Relaxed structures from a DFT study of Ti(CH2)Cl3 adsorbed on Al-terminated Al3Ti(110)

They can include metastable forms and reference structures, such as a clean host or a free molecule. Learned potentials proposed many of the starting structures, and made any amorphous part.

A slab (Al66CCl3H2Ti19), relaxed in rev-vdW-DF2 with the first 48 atoms held:
91
Lattice="10.842 0 0 -2.7105 12.9145 0 0 0 25" pbc="T T F"
Al 1.355 2.152 6
Al 4.066 2.152 6
Al 6.776 2.152 6
Al 9.487 2.152 6
Al -1.355 6.457 6
Al 1.355 6.457 6
Al 4.066 6.457 6
Al 6.776 6.457 6
Al -1.355 10.762 6
Al 1.355 10.762 6
Al 4.066 10.762 6
Al 6.776 10.762 6
Al 0 0 7.355
Ti 2.711 0 7.355
Al 5.421 0 7.355
Ti 8.132 0 7.355
Ti 0 4.305 7.355
Al 2.71 4.305 7.355
Ti 5.421 4.305 7.355
Al 8.132 4.305 7.355
Al 0 8.61 7.355
Ti 2.711 8.61 7.355
Al 5.421 8.61 7.355
Ti 8.131 8.61 7.355
Al 1.355 2.152 8.71
Al 4.066 2.152 8.71
Al 6.776 2.152 8.71
Al 9.487 2.152 8.71
Al -1.355 6.457 8.71
Al 1.355 6.457 8.71
Al 4.066 6.457 8.71
Al 6.776 6.457 8.71
Al -1.355 10.762 8.71
Al 1.355 10.762 8.71
Al 4.066 10.762 8.71
Al 6.776 10.762 8.71
Ti 0 0 10.066
Al 2.711 0 10.066
Ti 5.421 0 10.066
Al 8.132 0 10.066
Al 0 4.305 10.066
Ti 2.71 4.305 10.066
Al 5.421 4.305 10.066
Ti 8.132 4.305 10.066
Ti 0 8.61 10.066
Al 2.711 8.61 10.066
Ti 5.421 8.61 10.066
Al 8.131 8.61 10.066
Al 1.356 2.158 11.396
Al 4.07 2.151 11.375
Al 6.773 2.152 11.366
Al 1.358 6.452 11.42
Al 4.071 6.46 11.378
Al 6.775 6.455 11.364
Al 9.487 6.451 11.395
Al -1.356 10.762 11.411
Al 1.352 10.754 11.413
Al 4.065 10.763 11.411
Al 6.778 10.77 11.409
Al 9.488 2.166 11.455
Ti 2.715 0.015 12.773
Ti 8.119 0.011 12.777
Ti 0.005 4.311 12.8
Ti 5.426 4.304 12.758
Ti 2.718 8.589 12.785
Ti 8.127 8.594 12.774
Al 2.722 4.318 12.925
Al 8.127 4.292 12.898
Al -0.005 0.056 13.007
Al 0.006 8.566 13.024
Al 5.423 8.645 12.954
Al 2.706 12.878 12.956
Al 4.092 2.145 14.005
Al 6.739 2.14 14.005
Al 4.095 6.469 14.013
Al 6.744 6.466 13.993
Al 1.392 2.165 14.117
Al 9.456 6.451 14.115
Al -1.357 10.767 14.063
Al 1.347 10.757 14.07
Al 4.062 10.759 14.073
Al 6.781 10.768 14.065
Al 9.429 2.15 14.229
Al 1.395 6.426 14.18
Ti -0.138 4.201 15.671
C 9.267 2.824 16.147
H 8.257 3.229 16.321
Cl 1.473 2.557 16.434
Cl 9.163 5.977 16.384
Cl 1.557 5.898 16.451
H 9.5 2.038 16.882

A slab (Al66CCl3H2Ti19), relaxed in rev-vdW-DF2 with the first 48 atoms held:
91
Lattice="10.842 0 0 -2.7105 12.9145 0 0 0 25" pbc="T T F"
Al 1.355 2.152 6
Al 4.066 2.152 6
Al 6.776 2.152 6
Al 9.487 2.152 6
Al -1.355 6.457 6
Al 1.355 6.457 6
Al 4.066 6.457 6
Al 6.776 6.457 6
Al -1.355 10.762 6
Al 1.355 10.762 6
Al 4.066 10.762 6
Al 6.776 10.762 6
Al 0 0 7.355
Ti 2.711 0 7.355
Al 5.421 0 7.355
Ti 8.132 0 7.355
Ti 0 4.305 7.355
Al 2.71 4.305 7.355
Ti 5.421 4.305 7.355
Al 8.132 4.305 7.355
Al 0 8.61 7.355
Ti 2.711 8.61 7.355
Al 5.421 8.61 7.355
Ti 8.131 8.61 7.355
Al 1.355 2.152 8.71
Al 4.066 2.152 8.71
Al 6.776 2.152 8.71
Al 9.487 2.152 8.71
Al -1.355 6.457 8.71
Al 1.355 6.457 8.71
Al 4.066 6.457 8.71
Al 6.776 6.457 8.71
Al -1.355 10.762 8.71
Al 1.355 10.762 8.71
Al 4.066 10.762 8.71
Al 6.776 10.762 8.71
Ti 0 0 10.066
Al 2.711 0 10.066
Ti 5.421 0 10.066
Al 8.132 0 10.066
Al 0 4.305 10.066
Ti 2.71 4.305 10.066
Al 5.421 4.305 10.066
Ti 8.132 4.305 10.066
Ti 0 8.61 10.066
Al 2.711 8.61 10.066
Ti 5.421 8.61 10.066
Al 8.131 8.61 10.066
Al 6.778 2.144 11.432
Al 1.37 2.158 11.361
Al 4.072 2.159 11.385
Al 9.494 2.155 11.374
Al 9.481 6.45 11.405
Al 1.352 6.462 11.412
Al 4.059 6.456 11.415
Al 6.771 6.451 11.407
Al 1.348 10.766 11.398
Al 4.068 10.752 11.409
Al 6.793 10.772 11.357
Al -1.365 10.766 11.482
Ti 8.119 8.566 12.724
Ti 2.72 0.016 12.758
Al 0.032 0.067 12.827
Ti 0.013 4.282 12.771
Ti 5.423 4.285 12.793
Ti 2.691 8.634 12.79
Ti 5.45 12.906 12.805
Al 5.426 -0.001 12.922
Al 2.722 4.341 12.958
Al 8.127 4.256 13.027
Al -0.037 8.627 13.024
Al 5.408 8.59 12.97
Al 1.424 2.162 13.994
Al 4.071 2.158 14.019
Al 6.789 10.708 13.958
Al 1.309 10.781 14.045
Al 9.554 2.187 14.079
Al 6.774 6.436 14.064
Al 9.485 6.447 14.058
Al 1.353 6.461 14.064
Al 4.06 6.459 14.08
Al 4.032 10.754 14.147
Al 6.779 2.057 14.208
Al -1.391 10.865 14.242
Ti 5.864 12.734 15.508
C 7.835 11.265 15.573
H 8.202 12.238 15.943
Cl 6.761 1.332 16.422
Cl 9.966 1.627 16.363
H 7.787 10.542 16.405
Cl 4.518 10.956 16.455

A slab (Al66CCl3H2Ti19), relaxed in rev-vdW-DF2 with the first 48 atoms held:
91
Lattice="10.842 0 0 -2.7105 12.9145 0 0 0 25" pbc="T T F"
Al 1.355 2.152 6
Al 4.066 2.152 6
Al 6.776 2.152 6
Al 9.487 2.152 6
Al -1.355 6.457 6
Al 1.355 6.457 6
Al 4.066 6.457 6
Al 6.776 6.457 6
Al -1.355 10.762 6
Al 1.355 10.762 6
Al 4.066 10.762 6
Al 6.776 10.762 6
Al 0 0 7.355
Ti 2.711 0 7.355
Al 5.421 0 7.355
Ti 8.132 0 7.355
Ti 0 4.305 7.355
Al 2.71 4.305 7.355
Ti 5.421 4.305 7.355
Al 8.132 4.305 7.355
Al 0 8.61 7.355
Ti 2.711 8.61 7.355
Al 5.421 8.61 7.355
Ti 8.131 8.61 7.355
Al 1.355 2.152 8.71
Al 4.066 2.152 8.71
Al 6.776 2.152 8.71
Al 9.487 2.152 8.71
Al -1.355 6.457 8.71
Al 1.355 6.457 8.71
Al 4.066 6.457 8.71
Al 6.776 6.457 8.71
Al -1.355 10.762 8.71
Al 1.355 10.762 8.71
Al 4.066 10.762 8.71
Al 6.776 10.762 8.71
Ti 0 0 10.066
Al 2.711 0 10.066
Ti 5.421 0 10.066
Al 8.132 0 10.066
Al 0 4.305 10.066
Ti 2.71 4.305 10.066
Al 5.421 4.305 10.066
Ti 8.132 4.305 10.066
Ti 0 8.61 10.066
Al 2.711 8.61 10.066
Ti 5.421 8.61 10.066
Al 8.131 8.61 10.066
Al 1.361 2.154 11.417
Al 4.068 2.153 11.415
Al 6.774 2.152 11.405
Al 9.489 2.152 11.406
Al 4.06 6.449 11.433
Al 6.786 6.438 11.388
Al 1.342 6.468 11.378
Al 9.485 6.451 11.361
Al -1.366 10.751 11.433
Al 1.342 10.764 11.4
Al 4.058 10.769 11.419
Al 6.801 10.765 11.388
Ti 8.126 0.014 12.752
Ti 0.013 4.31 12.771
Ti 5.425 4.306 12.762
Ti 2.695 8.619 12.757
Al 5.401 8.606 12.825
Ti 8.122 8.599 12.821
Ti -0.011 12.904 12.796
Al 0.001 0.039 12.921
Al 8.144 4.278 12.949
Al -0.001 8.627 12.915
Al 5.415 0.009 12.991
Al 2.727 4.308 13.012
Al -1.309 6.431 13.979
Al 1.363 6.46 14.003
Al 1.344 10.74 14.046
Al 6.677 10.885 13.993
Al 9.49 2.146 14.069
Al 1.356 2.152 14.076
Al 4.062 2.167 14.071
Al 6.776 2.156 14.063
Al 6.787 6.355 14.085
Al -1.359 10.801 14.095
Al 4.09 6.489 14.21
Al 4.041 10.756 14.172
H 8.22 8.714 14.951
C 7.898 9.793 15.129
Ti 5.855 8.653 15.45
H 8.253 10.012 16.153
Cl 7.2 6.846 16.419
Cl 4.011 7.176 16.431
Cl 4.606 10.444 16.506

A slab (Al66CCl3H2Ti19), relaxed in rev-vdW-DF2 with the first 48 atoms held:
91
Lattice="10.842 0 0 -2.7105 12.9145 0 0 0 25" pbc="T T F"
Al 1.355 2.152 6
Al 4.066 2.152 6
Al 6.776 2.152 6
Al 9.487 2.152 6
Al -1.355 6.457 6
Al 1.355 6.457 6
Al 4.066 6.457 6
Al 6.776 6.457 6
Al -1.355 10.762 6
Al 1.355 10.762 6
Al 4.066 10.762 6
Al 6.776 10.762 6
Al 0 0 7.355
Ti 2.711 0 7.355
Al 5.421 0 7.355
Ti 8.132 0 7.355
Ti 0 4.305 7.355
Al 2.71 4.305 7.355
Ti 5.421 4.305 7.355
Al 8.132 4.305 7.355
Al 0 8.61 7.355
Ti 2.711 8.61 7.355
Al 5.421 8.61 7.355
Ti 8.131 8.61 7.355
Al 1.355 2.152 8.71
Al 4.066 2.152 8.71
Al 6.776 2.152 8.71
Al 9.487 2.152 8.71
Al -1.355 6.457 8.71
Al 1.355 6.457 8.71
Al 4.066 6.457 8.71
Al 6.776 6.457 8.71
Al -1.355 10.762 8.71
Al 1.355 10.762 8.71
Al 4.066 10.762 8.71
Al 6.776 10.762 8.71
Ti 0 0 10.066
Al 2.711 0 10.066
Ti 5.421 0 10.066
Al 8.132 0 10.066
Al 0 4.305 10.066
Ti 2.71 4.305 10.066
Al 5.421 4.305 10.066
Ti 8.132 4.305 10.066
Ti 0 8.61 10.066
Al 2.711 8.61 10.066
Ti 5.421 8.61 10.066
Al 8.131 8.61 10.066
Al 1.365 2.157 11.376
Al 4.063 2.159 11.377
Al 6.776 2.159 11.399
Al 9.495 2.154 11.399
Al 1.352 6.459 11.408
Al 4.061 6.46 11.409
Al 6.775 6.458 11.412
Al 9.483 6.455 11.412
Al -1.353 10.757 11.436
Al 1.361 10.757 11.375
Al 4.074 10.754 11.427
Al 6.762 10.755 11.395
Ti 8.134 0.025 12.737
Ti 0.003 4.282 12.792
Ti 5.417 4.294 12.789
Ti 2.701 8.619 12.768
Ti 8.119 8.62 12.759
Ti 0.014 12.912 12.755
Al 5.429 0.008 12.935
Al 5.41 8.624 12.902
Al -2.695 12.875 12.949
Al 2.711 4.325 12.958
Al 8.129 4.272 13.045
Al -0.017 8.628 12.973
Al 1.392 2.135 14.01
Al 4.038 2.149 14.009
Al 1.351 10.775 14.009
Al 6.738 2.135 14.131
Al 9.527 2.138 14.126
Al 1.348 6.455 14.063
Al 4.067 6.468 14.065
Al 6.774 6.474 14.064
Al 9.474 6.473 14.068
Al 6.807 10.709 14.106
Al 4 10.719 14.153
Al -1.326 10.753 14.288
Ti 5.434 12.77 15.369
C 5.433 10.781 15.749
H 5.449 9.702 15.96
Cl 6.45 1.216 16.372
Cl 9.831 1.235 16.355
Cl -1.433 10.755 16.478
H 5.47 11.264 16.768
